Relaxed point defects in IrSb (P63/mmc)

Each is one defect in a periodic cell, named by the atoms that it adds and removes. Nearby atoms may have rearranged, and its site needn't be the most stable one. Unless it was free, the lattice is the bulk crystal's, which may come from another functional.

One Ir vacancy (Ir23Sb24), relaxed in r2SCAN:
47
Lattice="8.0575 0 -5.5609 -4.0287 6.978 -5.5609 4.0287 6.978 5.5609" pbc="T T T"
Ir 4.029 6.978 -8.366
Sb 4.044 4.616 -6.934
Sb 1.975 8.146 -6.934
Sb 6.067 8.172 -6.934
Ir 6.099 3.371 -5.565
Ir 2.014 3.489 -5.561
Ir -0.13 6.989 -5.565
Ir 4.029 6.978 -5.581
Ir 6.117 10.574 -5.565
Sb 4.047 2.326 -4.165
Sb 2.003 5.845 -4.221
Sb 6.023 5.79 -4.221
Sb -0.009 9.288 -4.165
Sb 4.06 9.299 -4.221
Sb 8.049 9.32 -4.165
Sb 8.035 2.286 -4.096
Sb -2.037 5.854 -4.096
Sb 6.089 12.793 -4.096
Ir 4.029 0 -2.78
Ir -2.014 3.489 -2.78
Ir 2.066 3.529 -2.79
Ir 6.034 3.554 -2.771
Ir 0.061 6.953 -2.771
Ir 4.029 6.978 -2.78
Ir 7.997 7.003 -2.79
Ir 2.023 10.402 -2.79
Ir 5.991 10.427 -2.771
Sb 1.969 1.163 -1.465
Sb 10.095 8.101 -1.465
Sb 0.023 11.67 -1.465
Sb 0.009 4.636 -1.396
Sb 8.067 4.668 -1.396
Sb 4.011 11.63 -1.396
Sb 3.997 4.657 -1.34
Sb 6.054 8.111 -1.34
Sb 2.035 8.165 -1.34
Ir 1.94 3.382 0.005
Ir 6.043 3.489 0
Ir 0 6.978 0
Ir 4.029 6.978 0.021
Ir 8.187 6.967 0.005
Ir 1.959 10.585 0.005
Sb 1.99 5.784 1.373
Sb 6.082 5.81 1.373
Sb 4.014 9.34 1.373
Ir 2.014 3.489 2.78
Ir 4.029 6.978 2.805

One Sb vacancy (Ir24Sb23), relaxed in r2SCAN:
47
Lattice="8.0575 0 -5.5609 -4.0287 6.978 -5.5609 4.0287 6.978 5.5609" pbc="T T T"
Ir 4.049 7.05 -11.011
Ir 5.936 10.304 -8.369
Ir 5.977 3.601 -8.325
Ir 0.116 6.97 -8.307
Sb 2.102 8.135 -6.901
Sb 5.992 8.103 -6.909
Sb 4.036 4.661 -6.804
Ir 0.06 6.959 -5.553
Ir 4.037 6.988 -5.559
Ir 6.04 10.458 -5.555
Ir 6.073 3.479 -5.488
Ir 8.096 2.298 -4.355
Sb 4.031 2.275 -4.162
Sb -2.033 5.82 -4.227
Sb 0 9.279 -4.169
Sb 8.079 9.326 -4.156
Sb 6.063 12.832 -4.232
Sb 1.987 5.789 -4.13
Sb 6.096 5.809 -4.144
Sb 4.061 9.336 -4.122
Ir 6.2 3.307 -2.825
Ir 2.026 3.476 -2.768
Ir 4.046 6.935 -2.777
Ir -0.109 6.952 -2.756
Ir 8.081 6.994 -2.75
Ir 2.008 10.471 -2.777
Ir 6.135 10.585 -2.766
Sb 4.068 4.626 -1.389
Sb 8.059 4.593 -1.427
Sb 2.016 8.112 -1.443
Sb 6.028 8.154 -1.437
Sb -0.023 11.598 -1.379
Sb 4.053 11.613 -1.377
Sb 2.058 1.176 -1.335
Sb -0.002 4.656 -1.329
Sb 10.062 8.184 -1.327
Ir 6.029 3.512 0.007
Ir 7.975 6.912 -0.002
Ir 4.02 7.006 0.033
Ir 0.042 7.052 0.012
Ir 2.084 10.422 0.004
Ir 5.991 10.368 0.025
Ir 2.014 3.53 0.052
Sb 2.036 5.824 1.44
Sb 6.04 5.842 1.456
Sb 3.991 9.293 1.49
Ir 4.027 6.975 2.855
